Relaxed structures from a DFT study of a C dangling bond (backed by three Si) near the interface of SiO2 on the polar faces of 4H-SiC (model 2)

They can include metastable forms and reference structures, such as a clean host or a free molecule. Learned potentials proposed many of the starting structures, and made any amorphous part.

A periodic cell (C91H7O62Si119, charge -1), relaxed in r2SCAN:
279
Lattice="11.0972 0 0 -0.4268 11.089 0 -0.5752 0.4311 25.8088" pbc="T T T"
C 1.589 0.621 0.679
C 9.679 1.317 0.654
C 3.688 2.87 0.7
C 8.816 4.26 0.728
C 5.818 5.071 0.707
C 2.788 5.803 0.722
C 7.07 10.178 0.683
C 4.119 10.981 0.696
C 6.681 2.064 0.772
C 0.704 3.562 0.812
C -0.19 6.51 0.775
C 7.95 7.256 0.768
C 4.952 7.997 0.778
C 1.959 8.738 0.774
C 10.098 9.477 0.777
Si 3.27 1.131 1.338
Si 0.283 1.824 1.341
Si 8.391 2.542 1.339
Si 5.399 3.321 1.321
Si 7.54 5.533 1.338
Si 4.524 6.35 1.307
Si 6.598 8.444 1.323
Si 3.719 9.186 1.274
Si 0.713 9.984 1.337
Si 8.8 10.693 1.297
Si 6.249 0.348 1.355
Si 2.407 4.083 1.378
Si 10.505 4.782 1.399
Si 1.53 7.028 1.378
Si 9.641 7.757 1.369
C 6.244 0.35 3.246
C 3.261 1.117 3.235
C 0.269 1.831 3.239
C 8.387 2.565 3.237
C 5.397 3.324 3.225
C 7.526 5.527 3.241
C 4.524 6.255 3.241
C 3.667 9.264 3.225
C 0.693 9.99 3.238
C 8.789 10.71 3.212
C 2.403 4.061 3.264
C 10.508 4.792 3.278
C 1.546 7.02 3.265
C 9.659 7.754 3.261
C 6.684 8.492 3.251
Si 4.954 8.005 3.811
Si 1.554 0.611 3.866
Si 9.658 1.335 3.856
Si 6.671 2.082 3.852
Si 3.691 2.836 3.868
Si 0.696 3.559 3.878
Si 8.797 4.293 3.871
Si 5.807 5.047 3.857
Si 2.835 5.786 3.875
Si -0.158 6.527 3.881
Si 7.946 7.263 3.864
Si 1.98 8.761 3.856
Si 10.083 9.486 3.851
Si 7.095 10.203 3.857
Si 4.102 10.956 3.858
C 6.667 2.093 5.749
C 4.952 8 5.732
C 10.087 9.486 5.747
C 1.551 0.614 5.763
C 9.663 1.345 5.75
C 3.686 2.83 5.766
C 0.696 3.562 5.773
C 8.801 4.293 5.762
C 5.814 5.038 5.755
C 2.823 5.78 5.766
C -0.155 6.521 5.768
C 7.953 7.251 5.756
C 1.969 8.748 5.754
C 7.098 10.225 5.75
C 4.105 10.968 5.755
Si 10.938 0.116 6.388
Si 7.952 0.866 6.368
Si 4.966 1.597 6.391
Si 1.979 2.335 6.399
Si 10.085 3.068 6.394
Si 7.092 3.815 6.392
Si 4.108 4.557 6.395
Si 1.123 5.29 6.402
Si 9.238 6.018 6.379
Si 6.234 6.767 6.362
Si 3.245 7.509 6.367
Si 0.267 8.25 6.385
Si 8.38 8.986 6.362
Si 5.382 9.723 6.358
Si 2.402 10.468 6.388
C 7.955 0.882 8.257
C 4.967 1.6 8.297
C 1.977 2.336 8.304
C 10.088 3.071 8.3
C 7.093 3.818 8.3
C 4.105 4.557 8.303
C 1.123 5.288 8.309
C 9.251 6.008 8.267
C 6.238 6.762 8.259
C 3.228 7.502 8.258
C 0.264 8.247 8.289
C 8.382 8.986 8.251
C 5.382 9.724 8.252
C 2.397 10.47 8.293
C -0.589 11.206 8.293
Si 7.97 7.24 8.834
Si 4.931 7.986 8.842
Si 7.101 10.243 8.826
Si 1.542 0.611 8.921
Si 9.656 1.351 8.918
Si 6.676 2.095 8.921
Si 3.686 2.832 8.927
Si 0.696 3.565 8.933
Si 8.805 4.3 8.922
Si 5.81 5.051 8.922
Si 2.825 5.79 8.931
Si -0.154 6.522 8.922
Si 1.971 8.74 8.907
Si 10.079 9.475 8.904
Si 4.113 10.955 8.9
C 7.979 7.231 10.686
C 4.921 7.974 10.7
C 7.106 10.25 10.676
C 1.538 0.614 10.821
C 9.655 1.348 10.825
C 6.68 2.09 10.83
C 3.685 2.832 10.825
C 0.694 3.57 10.833
C 8.8 4.303 10.827
C 5.805 5.046 10.835
C 2.824 5.795 10.848
C -0.152 6.527 10.831
C 1.979 8.746 10.805
C 10.08 9.471 10.803
C 4.119 10.952 10.795
Si 6.667 8.487 11.117
Si 6.268 0.344 11.408
Si 3.258 1.096 11.425
Si 7.519 5.561 11.422
Si 9.635 7.743 11.424
Si 3.704 9.215 11.412
Si 0.697 9.967 11.437
Si 8.782 10.696 11.406
Si 0.257 1.852 11.472
Si 8.387 2.578 11.485
Si 5.395 3.311 11.474
Si 2.402 4.065 11.473
Si 10.504 4.803 11.459
Si 4.533 6.289 11.474
Si 1.553 7.044 11.484
C 6.663 8.477 12.844
C 6.295 0.313 13.321
C 3.267 1.083 13.312
C 7.502 5.593 13.325
C 3.751 9.211 13.324
C 0.7 9.965 13.337
C 8.763 10.661 13.307
C 0.24 1.862 13.401
C 8.398 2.579 13.432
C 5.401 3.287 13.401
C 2.406 4.069 13.379
C 10.492 4.817 13.353
C 1.551 7.084 13.411
C 9.603 7.743 13.361
C 4.544 6.299 13.468
Si 7.042 9.973 13.84
Si 1.541 0.614 13.925
Si 7.774 7.426 13.858
Si 5.199 8.066 13.882
Si 10.071 9.455 13.881
Si 4.16 10.946 13.857
Si 9.643 1.261 14.012
Si 6.697 2.022 13.996
Si 3.67 2.795 13.962
Si 0.676 3.607 14.006
Si 8.777 4.368 13.973
Si 5.836 5.037 13.971
Si 2.798 5.812 14.046
Si -0.184 6.547 13.969
Si 2.046 8.831 14.027
C 6.678 8.504 15.164
H 1.509 0.614 15.391
O 9.976 9.429 15.515
O 4.255 10.891 15.489
O 9.712 0.91 15.645
O 6.759 1.886 15.628
O 3.592 2.671 15.589
O 8.621 4.523 15.616
O 6.012 5.033 15.609
O -0.059 6.418 15.609
O 0.684 3.873 15.653
O 2.5 5.758 15.691
O 2.229 9.226 15.667
H 6.694 8.517 16.249
Si 1.006 5.367 16.274
Si 7.324 4.826 16.549
Si 3.176 10.268 16.523
Si 9.592 10.628 16.503
Si 3.566 2.037 17.066
O 2.924 0.526 17.169
Si 6.589 2.122 17.218
O 8.327 10.207 17.448
O 7.542 6.086 17.513
O -0.247 10.805 17.495
O 5.061 1.916 17.646
O 7.052 3.619 17.564
O 4.034 9.54 17.672
O 0.837 5.484 17.872
O 2.768 3.096 17.998
O 7.505 1.22 18.156
O 5.795 7.718 18.453
Si 7.922 11.096 18.753
O 0.741 1.834 18.864
Si 6.912 6.642 18.889
Si 4.494 8.572 18.862
Si 0.17 0.371 18.965
O 3.288 7.544 19.092
Si 1.929 2.779 19.346
O 9.728 0.461 19.465
Si 0.553 5.413 19.471
O 8.108 7.456 19.581
O 6.34 5.492 19.905
O 10.117 5.777 19.873
O -0.496 8.365 19.921
O 7.056 10.384 19.898
O 1.095 3.994 19.983
O 0.677 10.654 20.01
O 3.784 5.237 20.303
Si 9.51 7.227 20.314
O 4.772 9.329 20.267
O 5.302 0.793 20.356
O 2.927 2.108 20.413
O 1.42 6.44 20.36
Si 3.003 6.645 20.393
Si 5.697 10.56 20.763
Si 5.233 4.832 20.907
Si 0.21 9.432 20.936
Si 4.354 1.85 21.121
O 5.232 3.221 21.063
O 3.511 7.383 21.728
O 1.429 8.859 21.793
O 9.182 7.455 21.887
O 10.158 9.893 21.983
O 6.044 10.631 22.341
O 5.394 5.412 22.411
O 3.993 1.202 22.56
Si 2.715 8.419 22.669
Si 9.359 8.774 22.827
O 3.554 9.73 23.075
O 8.016 9.413 23.405
Si 7.012 10.664 23.641
Si 3.109 11.177 23.64
O 8.172 1.021 23.728
O 7.035 4.165 23.942
Si 5.519 4.687 23.85
O 1.489 11.061 23.864
O 4.579 3.363 24.024
O 2.384 7.636 24.025
O -0.41 1.147 24.087
O 1.897 2.499 24.129
O 2.71 4.944 24.066
O 10.242 8.297 24.092
O 9.383 3.382 24.212
O 0.44 5.998 24.248
O 8.953 6.014 24.21
Si 1.102 1.159 24.632
Si 9.295 1.808 24.596
Si 3.076 3.473 24.663
Si 8.391 4.579 24.696
Si 1.987 6.23 24.702
Si 10.255 6.821 24.76
O 6.261 10.447 25.044
O 4.147 0.574 25.058
O 5.253 5.743 25.054
H 6.098 2.433 25.489
H 0.127 4.017 25.527
H 7.351 7.699 25.48
H 1.346 9.145 25.49
H 9.545 9.866 25.494

A periodic cell (C91H7O62Si119, net moment 1 μB), relaxed in r2SCAN:
279
Lattice="11.0972 0 0 -0.4268 11.089 0 -0.5752 0.4311 25.8088" pbc="T T T"
C 1.586 0.622 0.673
C 9.681 1.321 0.656
C 3.686 2.869 0.694
C 8.818 4.261 0.725
C 5.82 5.067 0.699
C 2.789 5.798 0.717
C 7.07 10.178 0.675
C 4.12 10.99 0.681
C 6.685 2.062 0.763
C 0.701 3.563 0.802
C -0.185 6.508 0.768
C 7.959 7.252 0.759
C 1.951 8.738 0.763
C 10.096 9.477 0.77
C 4.955 7.995 0.901
Si 3.263 1.139 1.334
Si 0.282 1.826 1.34
Si 8.394 2.543 1.34
Si 5.4 3.309 1.314
Si 7.547 5.525 1.337
Si 4.504 6.271 1.338
Si 3.665 9.241 1.293
Si 0.703 9.992 1.334
Si 8.806 10.7 1.292
Si 6.252 0.353 1.35
Si 2.401 4.072 1.375
Si 10.506 4.781 1.397
Si 1.526 7.024 1.377
Si 9.654 7.756 1.367
Si 6.675 8.464 1.356
C 6.246 0.351 3.238
C 3.263 1.114 3.228
C 0.271 1.83 3.235
C 8.389 2.564 3.234
C 5.398 3.325 3.217
C 7.528 5.524 3.235
C 4.526 6.264 3.243
C 3.677 9.254 3.218
C 0.695 9.988 3.231
C 8.789 10.707 3.205
C 2.404 4.061 3.258
C 10.51 4.791 3.273
C 1.545 7.019 3.259
C 9.659 7.752 3.255
C 6.677 8.486 3.254
Si 4.956 8.003 3.845
Si 1.554 0.611 3.868
Si 9.66 1.335 3.857
Si 6.675 2.084 3.854
Si 3.692 2.834 3.869
Si 0.696 3.557 3.881
Si 8.802 4.29 3.874
Si 5.817 5.04 3.861
Si 2.824 5.783 3.881
Si -0.159 6.523 3.884
Si 7.955 7.252 3.87
Si 1.971 8.755 3.859
Si 10.084 9.485 3.852
Si 7.098 10.213 3.861
Si 4.108 10.965 3.859
C 9.665 1.344 5.745
C 6.668 2.091 5.743
C 5.814 5.038 5.749
C 4.953 7.999 5.736
C 1.973 8.748 5.747
C 10.089 9.485 5.742
C 7.099 10.222 5.744
C 4.106 10.965 5.747
C 1.552 0.613 5.758
C 3.687 2.829 5.761
C 0.697 3.561 5.769
C 8.802 4.293 5.758
C 2.825 5.779 5.761
C -0.153 6.52 5.764
C 7.954 7.251 5.752
Si 10.94 0.116 6.39
Si 7.954 0.867 6.369
Si 4.967 1.597 6.391
Si 1.98 2.334 6.402
Si 10.086 3.067 6.397
Si 7.094 3.812 6.394
Si 4.109 4.554 6.398
Si 1.123 5.288 6.405
Si 9.241 6.015 6.381
Si 6.238 6.763 6.369
Si 3.243 7.507 6.373
Si 0.267 8.249 6.386
Si 8.383 8.986 6.365
Si 5.384 9.726 6.363
Si 2.401 10.469 6.39
C 8.384 8.986 8.247
C 5.383 9.724 8.248
C 7.957 0.881 8.253
C 4.968 1.599 8.292
C 1.979 2.335 8.3
C 10.089 3.07 8.297
C 7.094 3.818 8.296
C 4.106 4.556 8.299
C 1.125 5.287 8.305
C 9.253 6.008 8.263
C 6.24 6.761 8.256
C 3.229 7.501 8.255
C 0.266 8.247 8.284
C 2.399 10.469 8.288
C -0.588 11.205 8.289
Si 7.973 7.24 8.837
Si 4.933 7.985 8.844
Si 7.103 10.243 8.829
Si 1.544 0.611 8.923
Si 9.658 1.35 8.921
Si 6.677 2.094 8.922
Si 3.687 2.83 8.929
Si 0.697 3.564 8.934
Si 8.806 4.299 8.925
Si 5.811 5.049 8.925
Si 2.827 5.789 8.935
Si -0.152 6.522 8.925
Si 1.972 8.74 8.91
Si 10.081 9.475 8.906
Si 4.114 10.955 8.902
C 7.981 7.231 10.684
C 4.922 7.973 10.698
C 7.107 10.249 10.674
C 1.539 0.613 10.817
C 9.656 1.347 10.822
C 6.682 2.09 10.826
C 3.687 2.831 10.821
C 0.695 3.57 10.83
C 8.801 4.302 10.824
C 5.807 5.046 10.832
C 2.825 5.794 10.845
C -0.151 6.527 10.827
C 1.981 8.745 10.802
C 10.082 9.471 10.8
C 4.12 10.952 10.792
Si 6.669 8.487 11.118
Si 6.27 0.343 11.409
Si 3.259 1.095 11.425
Si 7.52 5.56 11.424
Si 9.636 7.743 11.425
Si 3.705 9.214 11.413
Si 0.699 9.967 11.437
Si 8.784 10.696 11.408
Si 0.258 1.852 11.473
Si 8.388 2.577 11.487
Si 5.396 3.31 11.475
Si 2.404 4.065 11.473
Si 10.506 4.803 11.459
Si 4.534 6.289 11.476
Si 1.554 7.044 11.484
C 6.665 8.476 12.843
C 6.297 0.313 13.319
C 3.268 1.083 13.308
C 10.494 4.817 13.35
C 7.504 5.593 13.323
C 3.753 9.211 13.321
C 0.702 9.965 13.334
C 8.765 10.66 13.306
C 0.242 1.862 13.398
C 8.4 2.579 13.431
C 5.403 3.286 13.398
C 2.408 4.069 13.375
C 1.553 7.083 13.408
C 9.604 7.743 13.359
C 4.546 6.299 13.466
Si 7.044 9.973 13.84
Si 1.542 0.614 13.924
Si 7.776 7.426 13.858
Si 5.2 8.066 13.882
Si 10.073 9.454 13.882
Si 4.161 10.946 13.856
Si 9.646 1.26 14.014
Si 6.699 2.021 13.997
Si 3.672 2.795 13.961
Si 0.678 3.607 14.005
Si 8.779 4.368 13.974
Si 5.838 5.037 13.971
Si 2.799 5.812 14.046
Si -0.182 6.547 13.968
Si 2.048 8.831 14.026
C 6.68 8.504 15.163
H 1.511 0.614 15.39
O 9.979 9.427 15.514
O 4.255 10.893 15.486
O 9.719 0.908 15.645
O 6.762 1.884 15.629
O 3.595 2.672 15.586
O 8.623 4.526 15.614
O 6.014 5.032 15.608
O -0.058 6.418 15.606
O 0.685 3.873 15.65
O 2.501 5.758 15.689
O 2.23 9.227 15.664
H 6.697 8.518 16.248
Si 1.006 5.367 16.272
Si 7.326 4.827 16.549
Si 3.176 10.272 16.519
Si 9.597 10.625 16.505
Si 3.568 2.039 17.063
O 2.924 0.529 17.166
Si 6.591 2.122 17.219
O 8.33 10.207 17.449
O 7.539 6.089 17.512
O -0.243 10.796 17.5
O 5.062 1.92 17.648
O 7.057 3.619 17.565
O 4.035 9.545 17.668
O 0.835 5.484 17.87
O 2.767 3.098 17.994
O 7.504 1.218 18.161
O 5.792 7.723 18.46
Si 7.926 11.096 18.754
O 0.745 1.826 18.871
Si 6.912 6.648 18.887
Si 4.49 8.578 18.858
Si 0.174 0.364 18.969
O 3.28 7.554 19.09
Si 1.928 2.78 19.341
O 9.731 0.453 19.471
Si 0.549 5.41 19.467
O 8.107 7.46 19.584
O 6.343 5.5 19.91
O 10.113 5.772 19.874
O -0.496 8.361 19.933
O 7.059 10.384 19.904
O 1.095 3.994 19.982
O 0.68 10.649 20.023
O 3.782 5.245 20.299
Si 9.508 7.222 20.314
O 4.76 9.339 20.266
O 5.314 0.806 20.364
O 2.931 2.116 20.411
O 1.413 6.44 20.359
Si 2.994 6.649 20.383
Si 5.697 10.562 20.756
Si 5.23 4.844 20.902
Si 0.2 9.431 20.945
Si 4.358 1.863 21.113
O 5.233 3.236 21.079
O 3.494 7.388 21.726
O 1.399 8.854 21.84
O 9.179 7.447 21.892
O 10.138 9.898 21.984
O 6.03 10.619 22.344
O 5.38 5.433 22.411
O 3.991 1.217 22.559
Si 2.711 8.423 22.67
Si 9.348 8.771 22.821
O 3.55 9.734 23.087
O 8.002 9.395 23.416
Si 6.992 10.638 23.642
Si 3.1 11.19 23.624
O 8.139 0.996 23.777
Si 5.504 4.708 23.843
O 1.484 11.065 23.864
O 4.581 3.374 24.036
O 7.018 4.194 23.959
O -0.424 1.143 24.085
O 1.888 2.501 24.127
O 2.706 4.941 24.06
O 2.453 7.645 24.06
O 10.231 8.308 24.096
O 9.361 3.372 24.204
O 0.455 6.03 24.229
O 8.964 6.01 24.209
Si 1.091 1.161 24.622
Si 9.282 1.8 24.599
Si 3.071 3.47 24.654
Si 8.389 4.581 24.692
Si 1.997 6.233 24.69
Si 10.258 6.83 24.748
O 6.229 10.375 25.048
O 4.147 0.573 25.05
O 5.222 5.773 25.053
H 6.104 2.437 25.48
H 0.124 4.016 25.517
H 7.365 7.704 25.471
H 1.336 9.155 25.479
H 9.545 9.865 25.487

A periodic cell (C91H7O62Si119, charge +1), relaxed in r2SCAN:
279
Lattice="11.0972 0 0 -0.4268 11.089 0 -0.5752 0.4311 25.8088" pbc="T T T"
C 1.571 0.633 0.672
C 9.669 1.334 0.657
C 3.673 2.88 0.692
C 8.806 4.272 0.725
C 5.811 5.077 0.694
C 2.773 5.809 0.716
C 7.056 10.19 0.672
C 4.111 11.005 0.673
C 6.675 2.074 0.76
C 0.687 3.574 0.799
C -0.199 6.518 0.765
C 7.945 7.26 0.76
C 1.935 8.748 0.764
C 10.081 9.487 0.767
C 4.938 8.008 1.035
Si 6.241 0.368 1.349
Si 3.245 1.153 1.331
Si 0.269 1.837 1.34
Si 8.384 2.555 1.34
Si 5.387 3.315 1.311
Si 7.538 5.53 1.337
Si 4.481 6.251 1.342
Si 3.629 9.273 1.299
Si 0.684 10.007 1.333
Si 8.798 10.716 1.29
Si 2.385 4.077 1.374
Si 10.494 4.791 1.396
Si 1.507 7.032 1.376
Si 9.646 7.767 1.367
Si 6.692 8.484 1.371
C 6.235 0.365 3.236
C 3.251 1.125 3.225
C 0.26 1.841 3.235
C 8.377 2.575 3.234
C 5.386 3.337 3.214
C 7.518 5.533 3.235
C 3.67 9.259 3.238
C 0.681 9.998 3.23
C 8.777 10.718 3.203
C 2.391 4.071 3.256
C 10.499 4.801 3.273
C 4.516 6.284 3.26
C 1.529 7.028 3.259
C 9.646 7.763 3.255
C 6.66 8.495 3.276
Si 1.541 0.623 3.871
Si 9.65 1.347 3.86
Si 6.666 2.099 3.856
Si 3.679 2.847 3.871
Si 0.683 3.566 3.884
Si 8.794 4.297 3.877
Si 5.815 5.044 3.863
Si 2.799 5.791 3.883
Si -0.175 6.53 3.887
Si 7.951 7.253 3.875
Si 4.944 8.014 3.868
Si 1.946 8.761 3.862
Si 10.07 9.496 3.856
Si 7.089 10.236 3.866
Si 4.1 10.989 3.862
C 9.653 1.355 5.745
C 6.656 2.102 5.743
C 4.942 8.01 5.748
C 1.963 8.759 5.749
C 10.076 9.496 5.742
C 7.087 10.231 5.747
C 4.093 10.974 5.748
C 1.541 0.624 5.758
C 3.675 2.839 5.76
C 0.685 3.571 5.769
C 8.791 4.303 5.759
C 5.801 5.05 5.75
C 2.816 5.79 5.763
C -0.165 6.531 5.765
C 7.941 7.263 5.755
Si 10.928 0.127 6.394
Si 7.944 0.88 6.373
Si 4.955 1.611 6.395
Si 1.967 2.344 6.406
Si 10.075 3.077 6.402
Si 7.084 3.821 6.399
Si 4.096 4.563 6.403
Si 1.109 5.296 6.409
Si 9.23 6.024 6.387
Si 6.227 6.773 6.376
Si 3.229 7.517 6.38
Si 0.252 8.26 6.391
Si 8.373 8.997 6.37
Si 5.373 9.739 6.37
Si 2.388 10.481 6.396
C 8.372 8.997 8.249
C 7.945 0.891 8.254
C 4.955 1.609 8.293
C 1.966 2.346 8.301
C 10.077 3.081 8.298
C 7.081 3.828 8.297
C 4.094 4.566 8.3
C 1.114 5.298 8.306
C 9.24 6.019 8.266
C 6.228 6.77 8.26
C 3.216 7.512 8.259
C 0.254 8.259 8.286
C 5.371 9.736 8.252
C 2.387 10.48 8.29
C -0.6 11.216 8.29
Si 7.962 7.251 8.843
Si 4.921 7.997 8.848
Si 7.092 10.254 8.834
Si 1.531 0.622 8.929
Si 9.647 1.361 8.926
Si 6.664 2.104 8.927
Si 3.673 2.84 8.934
Si 0.685 3.574 8.94
Si 8.794 4.308 8.93
Si 5.798 5.058 8.932
Si 2.814 5.797 8.942
Si -0.164 6.532 8.93
Si 1.959 8.752 8.916
Si 10.07 9.487 8.911
Si 4.101 10.967 8.908
C 7.968 7.241 10.688
C 4.911 7.984 10.701
C 7.095 10.259 10.676
C 1.527 0.624 10.819
C 9.644 1.357 10.824
C 6.67 2.099 10.828
C 3.675 2.841 10.823
C 0.683 3.58 10.832
C 8.789 4.312 10.826
C 5.795 5.055 10.835
C 2.814 5.804 10.848
C -0.162 6.537 10.829
C 1.969 8.756 10.804
C 10.07 9.481 10.802
C 4.108 10.962 10.794
Si 6.657 8.498 11.121
Si 6.257 0.354 11.414
Si 3.246 1.106 11.431
Si 7.508 5.569 11.43
Si 9.626 7.753 11.431
Si 3.692 9.226 11.419
Si 0.686 9.978 11.443
Si 8.772 10.706 11.413
Si 0.246 1.862 11.479
Si 8.376 2.587 11.493
Si 5.384 3.319 11.481
Si 2.391 4.074 11.479
Si 10.494 4.812 11.464
Si 4.522 6.297 11.484
Si 1.542 7.054 11.491
C 6.652 8.483 12.847
C 6.286 0.322 13.321
C 3.256 1.092 13.312
C 7.492 5.601 13.325
C 3.741 9.219 13.323
C 0.69 9.975 13.337
C 8.753 10.669 13.308
C 0.23 1.871 13.401
C 8.388 2.587 13.434
C 5.392 3.295 13.401
C 2.396 4.078 13.378
C 10.482 4.826 13.352
C 1.541 7.093 13.411
C 9.593 7.751 13.361
C 4.534 6.307 13.469
Si 7.033 9.983 13.844
Si 1.53 0.624 13.93
Si 7.765 7.432 13.862
Si 5.187 8.074 13.888
Si 10.062 9.463 13.889
Si 4.15 10.955 13.862
Si 9.635 1.269 14.021
Si 6.688 2.03 14.005
Si 3.66 2.804 13.967
Si 0.666 3.616 14.011
Si 8.768 4.377 13.98
Si 5.827 5.044 13.979
Si -0.193 6.556 13.974
Si 2.036 8.84 14.033
Si 2.787 5.82 14.052
C 6.668 8.512 15.162
H 1.498 0.624 15.396
O 9.965 9.435 15.518
O 4.245 10.9 15.49
O 9.706 0.914 15.648
O 6.75 1.892 15.633
O 3.584 2.683 15.59
O 8.613 4.536 15.618
O 6.005 5.042 15.612
O -0.069 6.427 15.61
O 0.673 3.882 15.653
O 2.488 5.767 15.692
O 2.219 9.239 15.666
H 6.687 8.528 16.248
Si 0.994 5.375 16.279
Si 3.163 10.283 16.526
Si 9.585 10.632 16.512
Si 7.317 4.836 16.556
Si 3.556 2.053 17.069
O 2.911 0.542 17.166
Si 6.58 2.131 17.226
O 7.531 6.1 17.516
O 8.318 10.214 17.454
O -0.253 10.806 17.503
O 7.048 3.627 17.569
O 5.049 1.932 17.653
O 4.02 9.556 17.675
O 0.822 5.493 17.875
O 2.754 3.112 17.997
O 7.489 1.223 18.167
O 5.782 7.737 18.457
Si 7.915 11.103 18.759
O 0.732 1.839 18.871
Si 6.9 6.661 18.889
Si 4.478 8.586 18.86
Si 0.163 0.376 18.971
O 3.271 7.56 19.093
Si 1.914 2.793 19.343
O 9.721 0.462 19.475
Si 0.534 5.42 19.472
O 8.092 7.473 19.593
O 6.327 5.512 19.91
O 10.099 5.783 19.879
O -0.509 8.373 19.938
O 7.051 10.392 19.913
O 1.083 4.005 19.989
O 0.671 10.663 20.027
O 3.764 5.251 20.305
Si 9.495 7.232 20.316
O 4.748 9.345 20.271
O 5.303 0.814 20.37
O 2.919 2.126 20.412
O 1.397 6.453 20.363
Si 2.978 6.657 20.384
Si 5.684 10.568 20.756
Si 5.217 4.854 20.898
Si 0.187 9.446 20.945
Si 4.346 1.875 21.11
O 5.222 3.246 21.085
O 3.477 7.393 21.732
O 9.171 7.458 21.898
O 1.384 8.871 21.85
O 10.126 9.914 21.988
O 6.012 10.623 22.349
O 5.365 5.445 22.41
O 3.976 1.232 22.561
Si 2.699 8.434 22.669
Si 9.337 8.785 22.818
O 3.54 9.742 23.099
O 7.993 9.404 23.427
Si 6.974 10.64 23.642
Si 3.087 11.202 23.617
O 8.109 1.001 23.801
Si 5.487 4.721 23.838
O 1.473 11.074 23.872
O 4.569 3.385 24.043
O 6.999 4.207 23.971
O -0.444 1.148 24.087
O 1.869 2.513 24.128
O 2.694 4.952 24.059
O 2.449 7.662 24.072
O 10.22 8.324 24.1
O 9.345 3.381 24.204
O 0.443 6.042 24.23
O 8.949 6.023 24.213
Si 1.072 1.171 24.616
Si 9.264 1.81 24.597
Si 3.056 3.479 24.648
Si 8.376 4.592 24.688
Si 1.985 6.245 24.68
Si 10.245 6.844 24.741
O 4.138 0.582 25.05
O 5.201 5.79 25.053
O 6.207 10.358 25.054
H 6.094 2.448 25.476
H 0.11 4.025 25.513
H 7.347 7.725 25.473
H 1.328 9.171 25.479
H 9.533 9.873 25.485
